Relaxed structures: Mo(110) on HfSiO4(100) (zircon structure)

The metal film is strained to fit the substrate, and the learned potential PET-MAD placed it. DFT then relaxed the substrate's upper half and the film's two nearest planes, with the rest of the film rigid.

The substrate's slab alone (12 Hf, 48 O and 12 Si atoms), relaxed in r2SCAN+rVV10:
72
Lattice="5.9641 0 0 0 13.1332 0 0 0 28.6657" pbc="T T F"
O 2.48 1.641 5.5
O 3.483 4.925 5.5
O 2.48 8.208 5.5
O 3.483 11.491 5.5
O 4.838 0.458 6.553
Si 3.689 1.641 6.557
O 4.838 2.825 6.553
O 1.126 3.742 6.553
Si 2.274 4.925 6.557
O 1.126 6.108 6.553
O 4.838 7.025 6.553
Si 3.689 8.208 6.557
O 4.838 9.391 6.553
O 1.126 10.308 6.553
Si 2.274 11.491 6.557
O 1.126 12.674 6.553
Hf 0.808 1.641 6.723
Hf 5.156 4.925 6.723
Hf 0.808 8.208 6.723
Hf 5.156 11.491 6.723
O 2.705 1.641 7.901
O 3.259 4.925 7.901
O 2.705 8.208 7.901
O 3.259 11.492 7.901
O 0.346 1.642 8.747
O 5.618 4.925 8.747
O 0.346 8.208 8.747
O 5.618 11.492 8.747
O 4.144 0.427 9.956
Hf 2.237 1.642 9.956
Si 5.219 1.642 9.956
O 4.144 2.856 9.956
O 1.82 3.711 9.956
Si 0.746 4.925 9.956
Hf 3.728 4.925 9.956
O 1.82 6.139 9.956
O 4.144 6.994 9.956
Hf 2.237 8.208 9.956
Si 5.219 8.208 9.956
O 4.144 9.423 9.956
O 1.82 10.277 9.956
Si 0.746 11.492 9.956
Hf 3.728 11.492 9.956
O 1.82 12.706 9.956
O 0.347 1.642 11.165
O 5.617 4.925 11.165
O 0.347 8.208 11.165
O 5.617 11.492 11.165
O 2.705 1.642 12.011
O 3.259 4.925 12.011
O 2.705 8.208 12.011
O 3.259 11.492 12.011
Hf 0.808 1.642 13.189
Hf 5.156 4.925 13.189
Hf 0.808 8.208 13.189
Hf 5.156 11.492 13.189
O 4.838 0.459 13.359
Si 3.689 1.642 13.354
O 4.838 2.825 13.358
O 1.125 3.742 13.358
Si 2.274 4.925 13.354
O 1.126 6.108 13.358
O 4.838 7.025 13.359
Si 3.689 8.208 13.354
O 4.838 9.391 13.358
O 1.125 10.308 13.358
Si 2.274 11.492 13.354
O 1.126 12.675 13.358
O 2.48 1.642 14.411
O 3.483 4.925 14.411
O 2.48 8.208 14.411
O 3.483 11.491 14.411

The strained film alone (48 Mo atoms), relaxed in r2SCAN+rVV10:
48
Lattice="5.9641 0 0 0 13.1332 0 0 0 28.6657" pbc="T T F"
Mo 2.168 0.544 16.633
Mo 5.15 0.544 16.633
Mo 0.677 2.733 16.633
Mo 3.659 2.733 16.633
Mo 2.168 4.922 16.633
Mo 5.15 4.922 16.633
Mo 0.677 7.11 16.633
Mo 3.659 7.11 16.633
Mo 2.168 9.299 16.633
Mo 5.15 9.299 16.633
Mo 0.677 11.488 16.633
Mo 3.659 11.488 16.633
Mo 0.677 0.544 18.852
Mo 3.659 0.544 18.852
Mo 2.168 2.733 18.852
Mo 5.15 2.733 18.852
Mo 0.677 4.922 18.852
Mo 3.659 4.922 18.852
Mo 2.168 7.111 18.852
Mo 5.15 7.111 18.852
Mo 0.677 9.3 18.852
Mo 3.659 9.3 18.852
Mo 2.168 11.489 18.852
Mo 5.15 11.489 18.852
Mo 2.166 0.544 21.15
Mo 5.148 0.544 21.15
Mo 0.675 2.733 21.15
Mo 3.657 2.733 21.15
Mo 2.166 4.922 21.15
Mo 5.148 4.922 21.15
Mo 0.675 7.111 21.15
Mo 3.657 7.111 21.15
Mo 2.166 9.3 21.15
Mo 5.148 9.3 21.15
Mo 0.675 11.489 21.15
Mo 3.657 11.489 21.15
Mo 0.675 0.545 23.373
Mo 3.657 0.545 23.373
Mo 2.166 2.733 23.373
Mo 5.148 2.733 23.373
Mo 0.675 4.922 23.373
Mo 3.657 4.922 23.373
Mo 2.166 7.111 23.373
Mo 5.148 7.111 23.373
Mo 0.675 9.3 23.373
Mo 3.657 9.3 23.373
Mo 2.166 11.489 23.373
Mo 5.148 11.489 23.373
